Relaxed structures from a DFT study of CH3CHCH2 adsorbed on Ir(211) precovered with 3.7 O per nm²

They can include metastable forms and reference structures, such as a clean host or a free molecule. Learned potentials proposed many of the starting structures, and made any amorphous part.

A slab (C3H6Ir72O4), relaxed in rev-vdW-DF2 with the first 36 atoms held:
85
Lattice="10.5678 0 0 -2.1136 10.3543 0 0 0 25" pbc="T T F"
Ir 9.511 0.863 6
Ir 7.397 2.589 6
Ir 5.284 4.314 6
Ir 3.17 6.04 6
Ir 1.057 7.766 6
Ir -1.057 9.492 6
Ir 3.523 0 6.788
Ir 1.409 1.726 6.788
Ir -0.705 3.451 6.788
Ir 7.75 5.177 6.788
Ir 5.636 6.903 6.788
Ir 3.523 8.629 6.788
Ir 5.988 0.863 7.575
Ir 3.875 2.589 7.575
Ir 1.761 4.314 7.575
Ir -0.352 6.04 7.575
Ir 8.102 7.766 7.575
Ir 5.988 9.492 7.575
Ir 0 0 8.363
Ir 8.454 1.726 8.363
Ir 6.341 3.451 8.363
Ir 4.227 5.177 8.363
Ir 2.114 6.903 8.363
Ir 0 8.629 8.363
Ir 2.466 0.863 9.151
Ir 0.352 2.589 9.151
Ir 8.806 4.314 9.151
Ir 6.693 6.04 9.151
Ir 4.579 7.766 9.151
Ir 2.466 9.492 9.151
Ir 7.045 0 9.938
Ir 4.932 1.726 9.938
Ir 2.818 3.451 9.938
Ir 0.705 5.177 9.938
Ir -1.409 6.903 9.938
Ir 7.045 8.629 9.938
Ir 9.496 0.85 10.701
Ir 7.388 2.571 10.704
Ir 5.257 4.304 10.72
Ir 3.153 6.016 10.72
Ir 1.043 7.742 10.703
Ir -1.072 9.478 10.711
Ir 5.631 6.899 11.438
Ir 1.386 1.705 11.463
Ir 9.85 3.435 11.471
Ir 7.727 5.158 11.486
Ir 3.524 8.61 11.473
Ir 1.393 10.335 11.461
Ir 8.109 7.764 12.248
Ir 5.983 0.875 12.266
Ir 3.878 2.592 12.269
Ir 1.778 4.329 12.309
Ir -0.334 6.044 12.311
Ir 5.996 9.505 12.285
Ir 10.563 0.013 13.114
Ir 8.473 1.732 13.11
Ir 6.361 3.421 13.097
Ir 2.101 6.935 13.095
Ir 0.008 8.629 13.121
Ir 4.196 5.184 13.168
Ir 2.443 0.806 13.758
Ir 0.36 2.588 13.784
Ir 8.784 4.341 13.787
Ir 6.668 5.994 13.806
Ir 4.594 7.825 13.842
Ir 2.427 9.475 13.764
Ir 2.756 3.33 14.567
Ir 0.682 5.144 14.586
Ir 9.125 6.868 14.584
Ir 7.019 8.736 14.623
Ir 4.919 10.309 14.585
Ir 4.927 1.722 14.652
O 4.92 6.093 14.892
O 6.268 1.004 15.946
O 8.253 7.985 15.88
O 3.892 2.795 15.981
H 1.92 7.864 16.277
H 2.478 5.395 16.626
C 1.448 5.766 16.563
C 0.402 4.817 16.722
C 1.298 7.218 16.917
H 0.255 7.563 16.851
H 0.632 3.776 16.96
H -0.582 5.158 17.054
H 1.643 7.361 17.957

A slab (C3H6Ir72O4), relaxed in rev-vdW-DF2 with the first 36 atoms held:
85
Lattice="10.5678 0 0 -2.1136 10.3543 0 0 0 25" pbc="T T F"
Ir 9.511 0.863 6
Ir 7.397 2.589 6
Ir 5.284 4.314 6
Ir 3.17 6.04 6
Ir 1.057 7.766 6
Ir -1.057 9.492 6
Ir 3.523 0 6.788
Ir 1.409 1.726 6.788
Ir -0.705 3.451 6.788
Ir 7.75 5.177 6.788
Ir 5.636 6.903 6.788
Ir 3.523 8.629 6.788
Ir 5.988 0.863 7.575
Ir 3.875 2.589 7.575
Ir 1.761 4.314 7.575
Ir -0.352 6.04 7.575
Ir 8.102 7.766 7.575
Ir 5.988 9.492 7.575
Ir 0 0 8.363
Ir 8.454 1.726 8.363
Ir 6.341 3.451 8.363
Ir 4.227 5.177 8.363
Ir 2.114 6.903 8.363
Ir 0 8.629 8.363
Ir 2.466 0.863 9.151
Ir 0.352 2.589 9.151
Ir 8.806 4.314 9.151
Ir 6.693 6.04 9.151
Ir 4.579 7.766 9.151
Ir 2.466 9.492 9.151
Ir 7.045 0 9.938
Ir 4.932 1.726 9.938
Ir 2.818 3.451 9.938
Ir 0.705 5.177 9.938
Ir -1.409 6.903 9.938
Ir 7.045 8.629 9.938
Ir 9.495 0.846 10.71
Ir 7.384 2.57 10.71
Ir 5.265 4.296 10.709
Ir 3.146 6.018 10.709
Ir 1.041 7.737 10.711
Ir -1.072 9.469 10.709
Ir 1.393 1.706 11.469
Ir 9.847 3.432 11.475
Ir 7.734 5.158 11.47
Ir 5.619 6.888 11.459
Ir 3.514 8.619 11.452
Ir 1.397 10.334 11.459
Ir 5.993 0.869 12.29
Ir 3.885 2.594 12.276
Ir 1.77 4.337 12.304
Ir -0.33 6.053 12.309
Ir 8.107 7.776 12.277
Ir 5.994 9.498 12.29
Ir 0.007 0.007 13.113
Ir 8.457 1.729 13.115
Ir 6.343 3.46 13.112
Ir 4.223 5.203 13.116
Ir 2.135 6.927 13.122
Ir 0.025 8.631 13.116
Ir 2.453 0.824 13.761
Ir 0.378 2.59 13.783
Ir 8.798 4.34 13.783
Ir 6.656 6.019 13.76
Ir 4.566 7.75 13.762
Ir 2.452 9.474 13.762
Ir 4.962 1.699 14.645
Ir 2.781 3.391 14.557
Ir 0.682 5.149 14.589
Ir 9.105 6.856 14.558
Ir 7.009 8.653 14.646
Ir 4.924 10.346 14.675
O 3.932 2.848 15.937
O 8.341 7.879 15.938
O 6.091 1.005 16.04
O 6.104 9.62 16.04
H 1.882 7.86 16.307
C 1.393 5.766 16.596
C 0.337 4.828 16.725
H 2.416 5.379 16.677
C 1.256 7.219 16.949
H 0.217 7.572 16.89
H 0.554 3.783 16.957
H -0.652 5.174 17.037
H 1.61 7.359 17.986

A slab (C3H6Ir72O4), relaxed in rev-vdW-DF2 with the first 36 atoms held:
85
Lattice="10.5678 0 0 -2.1136 10.3543 0 0 0 25" pbc="T T F"
Ir 9.511 0.863 6
Ir 7.397 2.589 6
Ir 5.284 4.314 6
Ir 3.17 6.04 6
Ir 1.057 7.766 6
Ir -1.057 9.492 6
Ir 3.523 0 6.788
Ir 1.409 1.726 6.788
Ir -0.705 3.451 6.788
Ir 7.75 5.177 6.788
Ir 5.636 6.903 6.788
Ir 3.523 8.629 6.788
Ir 5.988 0.863 7.575
Ir 3.875 2.589 7.575
Ir 1.761 4.314 7.575
Ir -0.352 6.04 7.575
Ir 8.102 7.766 7.575
Ir 5.988 9.492 7.575
Ir 0 0 8.363
Ir 8.454 1.726 8.363
Ir 6.341 3.451 8.363
Ir 4.227 5.177 8.363
Ir 2.114 6.903 8.363
Ir 0 8.629 8.363
Ir 2.466 0.863 9.151
Ir 0.352 2.589 9.151
Ir 8.806 4.314 9.151
Ir 6.693 6.04 9.151
Ir 4.579 7.766 9.151
Ir 2.466 9.492 9.151
Ir 7.045 0 9.938
Ir 4.932 1.726 9.938
Ir 2.818 3.451 9.938
Ir 0.705 5.177 9.938
Ir -1.409 6.903 9.938
Ir 7.045 8.629 9.938
Ir 9.496 0.843 10.715
Ir 7.386 2.574 10.707
Ir 5.27 4.296 10.717
Ir 3.153 6.016 10.695
Ir 1.044 7.749 10.709
Ir -1.078 9.469 10.696
Ir 1.39 1.712 11.465
Ir 9.832 3.437 11.498
Ir 7.747 5.144 11.506
Ir 5.625 6.883 11.464
Ir 3.503 8.605 11.458
Ir 1.39 10.33 11.459
Ir 5.985 0.858 12.286
Ir 3.896 2.589 12.28
Ir 1.772 4.333 12.28
Ir -0.355 6.038 12.254
Ir 8.121 7.782 12.287
Ir 5.985 9.511 12.28
Ir 0.023 0.013 13.1
Ir 8.458 1.713 13.08
Ir 6.327 3.455 13.076
Ir 4.235 5.203 13.1
Ir 2.13 6.908 13.111
Ir 0.005 8.647 13.106
Ir 2.455 0.833 13.762
Ir 0.399 2.619 13.774
Ir 6.718 6.093 13.779
Ir 4.55 7.751 13.763
Ir 2.438 9.453 13.758
Ir 8.739 4.228 14.036
Ir 6.988 0.018 14.645
Ir 4.945 1.658 14.639
Ir 2.76 3.448 14.578
Ir 0.81 5.14 14.598
Ir 9.086 6.976 14.611
Ir 7.048 8.573 14.577
O -0.096 6.358 15.775
O 3.982 2.9 15.891
H 7.027 3.071 15.865
O 6.28 9.665 15.893
C 7.758 3.862 16.039
O 6.081 0.977 16.069
H 9.349 2.391 16.056
C 9.11 3.458 16.092
H 6.31 5.444 16.391
H -0.745 4.075 16.646
C 7.222 5.013 16.838
H 7.959 5.813 16.996
H 6.928 4.615 17.828

A slab (C3H6Ir72O4), relaxed in rev-vdW-DF2 with the first 36 atoms held:
85
Lattice="10.5678 0 0 -2.1136 10.3543 0 0 0 25" pbc="T T F"
Ir 9.511 0.863 6
Ir 7.397 2.589 6
Ir 5.284 4.314 6
Ir 3.17 6.04 6
Ir 1.057 7.766 6
Ir -1.057 9.492 6
Ir 3.523 0 6.788
Ir 1.409 1.726 6.788
Ir -0.705 3.451 6.788
Ir 7.75 5.177 6.788
Ir 5.636 6.903 6.788
Ir 3.523 8.629 6.788
Ir 5.988 0.863 7.575
Ir 3.875 2.589 7.575
Ir 1.761 4.314 7.575
Ir -0.352 6.04 7.575
Ir 8.102 7.766 7.575
Ir 5.988 9.492 7.575
Ir 0 0 8.363
Ir 8.454 1.726 8.363
Ir 6.341 3.451 8.363
Ir 4.227 5.177 8.363
Ir 2.114 6.903 8.363
Ir 0 8.629 8.363
Ir 2.466 0.863 9.151
Ir 0.352 2.589 9.151
Ir 8.806 4.314 9.151
Ir 6.693 6.04 9.151
Ir 4.579 7.766 9.151
Ir 2.466 9.492 9.151
Ir 7.045 0 9.938
Ir 4.932 1.726 9.938
Ir 2.818 3.451 9.938
Ir 0.705 5.177 9.938
Ir -1.409 6.903 9.938
Ir 7.045 8.629 9.938
Ir 9.495 0.844 10.717
Ir 7.385 2.575 10.708
Ir 5.27 4.295 10.718
Ir 3.154 6.014 10.695
Ir 1.043 7.749 10.707
Ir -1.078 9.47 10.695
Ir 1.391 1.711 11.465
Ir 9.836 3.438 11.494
Ir 7.75 5.139 11.516
Ir 5.625 6.881 11.464
Ir 3.503 8.606 11.456
Ir 1.39 10.331 11.457
Ir 5.984 0.86 12.285
Ir 3.897 2.59 12.281
Ir 1.772 4.337 12.286
Ir -0.351 6.038 12.254
Ir 8.118 7.781 12.282
Ir 5.983 9.513 12.28
Ir 0.021 0.012 13.099
Ir 8.459 1.717 13.073
Ir 6.326 3.455 13.093
Ir 4.233 5.201 13.1
Ir 2.133 6.914 13.101
Ir 0.003 8.648 13.104
Ir 2.455 0.83 13.761
Ir 0.397 2.626 13.777
Ir 6.713 6.094 13.782
Ir 4.551 7.751 13.762
Ir 2.433 9.455 13.757
Ir 8.732 4.242 14.047
Ir 4.95 1.664 14.642
Ir 2.755 3.438 14.578
Ir 0.803 5.123 14.605
Ir 9.094 7.003 14.598
Ir 7.051 8.575 14.577
Ir 4.861 10.352 14.637
O -0.055 6.394 15.745
H 8.044 2.258 15.942
O 3.957 2.876 15.902
O 6.26 9.651 15.894
C 8.738 3.099 15.956
O 6.089 0.99 16.064
H 9.767 2.836 16.222
H 6.125 3.891 16.267
C 8.246 4.386 16.258
H 6.474 5.635 16.45
C 6.827 4.617 16.689
H 8.967 5.1 16.663
H 6.792 4.522 17.791
